Relaxed structures: P63/mmc BaAgP(10-10) on Pm-3m BaSnO3(100)

2 cells of BaAgP(10-10) on 5 of BaSnO3(100), with [1-210] along [012]; the film is strained by +4.0% and +2.8% in the plane and −1.8% along its normal. The learned potential PET-MAD placed the film on the substrate, for up to three pairs of terminations. DFT then relaxed up to 6 Å on each side of the interface, with the rest of the substrate held and the rest of the film rigid, and the same atoms of each slab alone.

The interface (24 Ag, 49 Ba, 75 O, 24 P and 25 Sn atoms), relaxed in r2SCAN+rVV10:
197
Lattice="4.1233 8.2465 0 -8.2465 4.1233 0 0 0 56" pbc="T T F"
O -2.065 2.06 6.508
O -6.188 6.183 6.508
O -2.065 6.183 6.508
O 2.059 6.183 6.508
O -2.065 10.307 6.508
Ba -8.245 4.122 6.632
Ba -4.122 4.122 6.632
Ba 0.001 4.122 6.632
Ba -4.122 8.245 6.632
Ba 0.001 8.245 6.632
Sn -2.063 2.059 8.547
Sn -6.186 6.183 8.547
Sn -2.063 6.183 8.547
Sn 2.061 6.183 8.547
Sn -2.063 10.306 8.547
O 0 2.06 8.568
O -6.184 4.122 8.569
O -2.061 4.122 8.569
O -4.123 6.183 8.568
O 0 6.183 8.568
O -6.184 8.245 8.569
O -2.061 8.245 8.569
O 2.062 8.245 8.569
O -4.123 10.307 8.568
O 0 10.307 8.568
O -2.063 2.062 10.618
Ba -4.126 4.12 10.647
Ba -0.003 4.12 10.647
O -6.186 6.185 10.618
O -2.063 6.185 10.618
O 2.061 6.185 10.618
Ba -4.126 8.244 10.647
Ba -0.002 8.244 10.647
Ba 4.121 8.244 10.647
O -2.063 10.309 10.618
O -4.123 2.062 12.681
Sn -2.062 2.062 12.681
O 0 2.062 12.681
O -6.185 4.123 12.681
O -2.062 4.123 12.681
O 2.062 4.123 12.681
Sn -6.185 6.185 12.681
O -4.123 6.185 12.681
Sn -2.062 6.185 12.681
O 0 6.185 12.681
Sn 2.062 6.185 12.681
O -2.062 8.247 12.681
O 2.062 8.246 12.681
O -4.123 10.308 12.681
Sn -2.062 10.308 12.681
Ba 0 0 14.742
O -2.062 2.062 14.742
Ba -4.123 4.123 14.742
Ba 0 4.123 14.742
O -6.185 6.185 14.742
O -2.062 6.185 14.742
O 2.062 6.185 14.742
Ba -4.123 8.246 14.742
Ba 0 8.246 14.742
O -2.062 10.308 14.742
O -4.123 2.062 16.804
Sn -2.062 2.062 16.804
O 0 2.062 16.804
O -6.185 4.123 16.804
O -2.062 4.123 16.804
O 2.062 4.123 16.804
Sn -6.185 6.185 16.804
O -4.123 6.185 16.804
Sn -2.062 6.185 16.804
O 0 6.185 16.804
Sn 2.062 6.185 16.804
O -2.062 8.247 16.804
O 2.062 8.246 16.804
O -4.123 10.308 16.804
Sn -2.062 10.308 16.804
Ba 0 0 18.866
O -2.062 2.062 18.866
Ba -4.123 4.123 18.866
Ba 0 4.123 18.866
O -6.185 6.185 18.866
O -2.062 6.185 18.866
O 2.062 6.185 18.866
Ba -4.123 8.246 18.866
Ba 0 8.246 18.866
O -2.062 10.308 18.866
O -4.13 10.303 20.833
O 0.002 2.038 20.925
Sn -2.068 2.062 20.936
O -6.179 4.137 20.902
O -2.063 4.125 20.937
Sn -6.188 6.174 20.924
O -4.129 6.206 20.928
Sn -2.053 6.193 20.933
Sn 2.076 6.164 20.918
O -6.194 8.222 20.945
Sn -2.081 10.331 20.923
O -4.137 2.078 20.982
O 0.016 6.165 20.964
O 2.051 8.235 20.956
O -2.052 8.266 20.954
Ba -0.072 0.052 22.975
O -1.968 2.049 23
Ba -0.022 4.081 23.008
Ba -4.055 4.168 22.988
O 2.274 6.104 22.982
O -2.13 6.22 22.982
Ba -4.106 8.189 22.97
Ba 0.008 8.243 22.977
O -2.319 10.458 22.971
O -6.196 6.114 23.058
O -0.077 10.33 24.642
O 0.076 6.14 24.739
O -1.959 4.169 24.902
O -2.208 8.298 24.911
Sn 2.054 6.169 24.992
Sn -2.071 10.312 24.969
Sn -2.187 2.131 25.097
Sn -6.193 6.066 25.11
Sn -1.95 6.232 25.082
O 2.093 8.227 25.071
O -4.137 6.111 25.245
O -0.006 2.027 25.3
O 2.034 4.069 25.422
O -4.163 10.271 25.523
O -6.296 4.035 25.6
Ag -3.269 4.618 27.219
Ba -4.189 8.078 27.193
Ba 3.72 8.295 27.221
Ag -0.026 8.45 27.181
Ba 0.11 3.959 27.407
P -2.687 2.185 27.597
P -1.539 6.552 27.631
Ba -1.586 11.06 28.546
P -6.676 5.785 29.508
P -4.681 10.036 29.624
Ag -2.626 3.563 29.747
Ag -0.771 7.691 29.746
Ag -5.756 7.898 30.529
Ag -3.779 12.093 30.77
P -1.633 5.58 30.876
P 0.193 9.827 30.875
Ba -0.648 2.669 32.053
Ba -4.773 4.733 32.053
Ba 1.413 6.793 32.053
Ba -2.712 8.856 32.053
Ag -1.681 5.763 33.324
P -5.801 7.824 33.337
Ag 0.381 9.886 33.324
P -3.74 11.947 33.337
P -2.71 3.7 34.584
Ag -6.834 5.763 34.596
P -0.648 7.823 34.584
Ag -4.772 9.886 34.596
Ba 0.383 4.731 35.867
Ba -3.742 6.795 35.867
Ba 2.444 8.854 35.867
Ba -1.681 10.918 35.867
Ag -2.712 3.701 37.138
Ag -0.65 7.824 37.138
P -6.832 5.762 37.151
P -4.771 9.886 37.151
P -1.679 5.762 38.398
Ag -5.803 7.825 38.41
P 0.382 9.885 38.398
Ag -3.742 11.948 38.41
Ba -0.648 2.669 39.682
Ba -4.773 4.733 39.682
Ba 1.413 6.793 39.682
Ba -2.712 8.856 39.682
Ag -1.681 5.763 40.953
P -5.801 7.824 40.966
Ag 0.381 9.886 40.953
P -3.74 11.947 40.966
P -2.71 3.7 42.213
Ag -6.834 5.763 42.225
P -0.648 7.823 42.213
Ag -4.772 9.886 42.225
Ba 0.383 4.731 43.496
Ba -3.742 6.795 43.496
Ba 2.444 8.854 43.496
Ba -1.681 10.918 43.496
Ag -2.706 3.703 44.757
P -6.831 5.763 44.802
Ag -0.644 7.826 44.757
P -4.769 9.886 44.802
Ag -5.807 7.823 46.041
Ag -3.746 11.946 46.041
P -1.678 5.765 46.086
P 0.384 9.888 46.086
Ba -0.664 2.67 47.252
Ba -4.754 4.73 47.255
Ba 1.398 6.793 47.252
Ba -2.692 8.853 47.255
P -5.789 7.827 48.584
P -3.727 11.95 48.584
Ag -6.83 5.77 49.463
Ag -4.769 9.893 49.463

The strained slab of P63/mmc BaAgP(10-10) alone (24 Ag, 24 Ba and 24 P atoms), relaxed in r2SCAN+rVV10:
72
Lattice="4.1233 8.2465 0 -8.2465 4.1233 0 0 0 38.4" pbc="T T F"
Ag -1.712 5.777 7.548
Ag 0.349 9.901 7.548
P -2.738 3.712 8.395
P -0.679 7.836 8.395
Ba 0.367 4.725 9.715
Ba -3.803 6.806 9.716
Ba 2.431 8.848 9.714
Ba -1.742 10.929 9.717
Ag -2.748 3.705 10.928
P -6.868 5.767 10.901
Ag -0.685 7.828 10.928
P -4.806 9.891 10.901
P -1.716 5.768 12.177
Ag -5.838 7.83 12.213
P 0.346 9.891 12.177
Ag -3.777 11.954 12.213
Ba -0.685 2.675 13.478
Ba -4.81 4.739 13.478
Ba 1.377 6.798 13.478
Ba -2.748 8.862 13.478
Ag -1.717 5.769 14.749
Ag 0.344 9.892 14.749
P -5.838 7.83 14.762
P -3.776 11.953 14.762
P -2.746 3.706 16.009
Ag -6.87 5.769 16.021
P -0.685 7.829 16.009
Ag -4.809 9.892 16.021
Ba 0.346 4.737 17.292
Ba -3.779 6.8 17.293
Ba 2.408 8.86 17.292
Ba -1.717 10.924 17.293
Ag -2.748 3.707 18.563
P -6.869 5.768 18.577
Ag -0.686 7.83 18.563
P -4.807 9.891 18.577
P -1.716 5.768 19.824
Ag -5.84 7.831 19.836
P 0.346 9.891 19.824
Ag -3.778 11.954 19.836
Ba -0.685 2.675 21.107
Ba -4.81 4.739 21.107
Ba 1.377 6.798 21.107
Ba -2.748 8.862 21.107
Ag -1.717 5.769 22.378
P -5.838 7.83 22.391
Ag 0.344 9.892 22.378
P -3.776 11.953 22.391
P -2.746 3.706 23.638
P -0.685 7.829 23.638
Ag -6.87 5.769 23.65
Ag -4.809 9.892 23.65
Ba 0.346 4.737 24.921
Ba -3.779 6.8 24.922
Ba 2.408 8.86 24.921
Ba -1.717 10.924 24.922
Ag -2.742 3.709 26.182
P -6.867 5.768 26.227
Ag -0.68 7.832 26.182
P -4.806 9.892 26.227
P -1.715 5.771 27.511
Ag -5.844 7.829 27.466
P 0.347 9.894 27.511
Ag -3.782 11.952 27.466
Ba -0.701 2.676 28.677
Ba -4.79 4.735 28.68
Ba 1.361 6.799 28.677
Ba -2.729 8.859 28.68
P -5.825 7.833 30.009
P -3.764 11.956 30.009
Ag -6.867 5.776 30.889
Ag -4.805 9.899 30.889

The interface (24 Ag, 49 Ba, 75 O, 24 P and 25 Sn atoms), relaxed in r2SCAN+rVV10:
197
Lattice="4.1233 8.2465 0 -8.2465 4.1233 0 0 0 57.6" pbc="T T F"
Sn -2.063 2.06 6.715
O -0.001 2.059 6.697
O -6.182 4.122 6.697
O -2.059 4.122 6.697
Sn -6.187 6.184 6.715
O -4.124 6.182 6.697
Sn -2.063 6.184 6.715
O -0.001 6.182 6.697
Sn 2.06 6.184 6.715
O -6.182 8.245 6.697
O -2.059 8.245 6.697
O 2.064 8.245 6.697
O -4.124 10.306 6.697
Sn -2.063 10.307 6.715
O -0.001 10.306 6.697
O -2.062 2.061 8.742
Ba -4.125 4.12 8.688
Ba -0.002 4.12 8.688
O -6.185 6.184 8.742
O -2.062 6.184 8.742
O 2.062 6.184 8.742
Ba -4.125 8.243 8.688
Ba -0.002 8.243 8.688
Ba 4.122 8.243 8.688
O -2.062 10.307 8.742
O -4.123 2.061 10.798
Sn -2.061 2.06 10.804
O 0.001 2.061 10.798
O -6.183 4.122 10.798
O -2.059 4.122 10.798
Sn -6.184 6.183 10.804
O -4.123 6.184 10.798
Sn -2.061 6.183 10.804
O 0.001 6.184 10.798
Sn 2.062 6.183 10.804
O -6.183 8.245 10.798
O -2.059 8.245 10.798
O 2.064 8.245 10.798
O -4.122 10.308 10.798
Sn -2.061 10.306 10.804
Ba 0 0 12.858
O -2.062 2.062 12.858
Ba -4.123 4.123 12.858
Ba 0 4.123 12.858
O -6.185 6.185 12.858
O -2.062 6.185 12.858
O 2.062 6.185 12.858
Ba -4.123 8.246 12.858
Ba 0 8.246 12.858
O -2.062 10.308 12.858
O -4.123 2.062 14.92
Sn -2.062 2.062 14.92
O 0 2.062 14.92
O -6.185 4.123 14.92
O -2.062 4.123 14.92
O 2.062 4.123 14.92
Sn -6.185 6.185 14.92
O -4.123 6.185 14.92
Sn -2.062 6.185 14.92
O 0 6.185 14.92
Sn 2.062 6.185 14.92
O -2.062 8.247 14.92
O 2.062 8.246 14.92
O -4.123 10.308 14.92
Sn -2.062 10.308 14.92
Ba 0 0 16.981
O -2.062 2.062 16.981
Ba -4.123 4.123 16.981
Ba 0 4.123 16.981
O -6.185 6.185 16.981
O -2.062 6.185 16.981
O 2.062 6.185 16.981
Ba -4.123 8.246 16.981
Ba 0 8.246 16.981
O -2.062 10.308 16.981
O -4.123 2.062 19.043
Sn -2.062 2.062 19.043
O 0 2.062 19.043
O -6.185 4.123 19.043
O -2.062 4.123 19.043
O 2.062 4.123 19.043
Sn -6.185 6.185 19.043
O -4.123 6.185 19.043
Sn -2.062 6.185 19.043
O 0 6.185 19.043
Sn 2.062 6.185 19.043
O -2.062 8.247 19.043
O 2.062 8.246 19.043
O -4.123 10.308 19.043
Sn -2.062 10.308 19.043
Ba -0.003 0.003 21.084
O -2.06 2.061 21.104
Ba -4.119 4.121 21.084
Ba 0.001 4.125 21.082
O -6.183 6.169 21.106
O -2.074 6.183 21.101
O 2.075 6.187 21.101
Ba -4.123 8.246 21.078
Ba 0.001 8.245 21.082
O -2.063 10.324 21.105
O -2.05 4.112 23.132
O 2.058 4.127 23.138
O 0.001 6.185 23.118
O -2.056 8.243 23.137
O 2.053 8.257 23.133
Sn -2.06 2.061 23.18
O 0.013 2.061 23.172
O -6.184 4.123 23.223
Sn -6.176 6.187 23.176
O -4.127 6.161 23.161
Sn -2.065 6.172 23.174
Sn 2.067 6.197 23.174
O -4.117 10.333 23.16
Sn -2.068 10.306 23.173
O -0.01 10.308 23.169
Ba -0.016 0.065 25.131
Ba -4.103 4.055 25.131
Ba 0.011 4.167 25.082
Ba -4.121 8.248 25.069
Ba -0.008 8.202 25.082
O -2.061 2.061 25.22
O -2.015 6.138 25.203
O -6.196 6.243 25.236
O 2.02 6.23 25.203
O -2.047 10.25 25.232
Ag -5.398 6.278 27.401
Ag -2.81 10.205 27.402
P -6.157 4.115 28.45
P -4.099 8.24 28.438
Ba -3.113 5.209 29.619
Ba 3.165 7.147 29.625
Ba 1.038 3.081 29.804
Ba -0.983 9.276 29.8
P -2.034 2.054 30.9
P 0.027 6.178 30.895
Ag -6.156 4.116 30.974
Ag -4.095 8.239 30.964
Ag -1.035 4.13 32.202
P -5.118 6.176 32.203
Ag 1.09 8.225 32.203
P -3.071 10.301 32.203
Ba 0.028 1.024 33.487
Ba -4.094 3.084 33.486
Ba 2.089 5.147 33.487
Ba -2.032 7.207 33.486
P -1.001 4.115 34.771
Ag -5.127 6.177 34.758
P 1.061 8.238 34.771
Ag -3.065 10.3 34.758
Ag -2.033 2.054 36.03
P -6.156 4.114 36.018
Ag 0.028 6.178 36.03
P -4.094 8.238 36.018
Ba 1.058 3.086 37.301
Ba -3.063 5.145 37.301
Ba 3.12 7.209 37.301
Ba -1.001 9.268 37.301
P -2.031 2.053 38.585
Ag -6.157 4.115 38.572
P 0.03 6.176 38.585
Ag -4.096 8.239 38.572
Ag -1.002 4.116 39.844
P -5.125 6.176 39.832
Ag 1.059 8.239 39.844
P -3.063 10.299 39.832
Ba 0.028 1.024 41.116
Ba -4.094 3.084 41.116
Ba 2.089 5.147 41.116
Ba -2.032 7.207 41.116
P -1.001 4.115 42.4
Ag -5.127 6.177 42.387
P 1.061 8.238 42.4
Ag -3.065 10.3 42.387
P -6.156 4.114 43.647
P -4.094 8.238 43.647
Ag -2.033 2.054 43.659
Ag 0.028 6.178 43.659
Ba 1.058 3.086 44.93
Ba -3.063 5.145 44.93
Ba 3.12 7.209 44.93
Ba -1.001 9.268 44.93
P -2.03 2.054 46.236
Ag -6.151 4.117 46.191
P 0.032 6.177 46.236
Ag -4.09 8.241 46.191
Ag -1.007 4.114 47.474
P -5.124 6.179 47.52
Ag 1.055 8.237 47.474
P -3.062 10.303 47.52
Ba 0.047 1.02 48.689
Ba -4.11 3.084 48.686
Ba 2.109 5.144 48.689
Ba -2.048 7.207 48.686
P -0.988 4.118 50.017
P 1.073 8.241 50.017
Ag -2.03 2.061 50.897
Ag 0.032 6.184 50.897
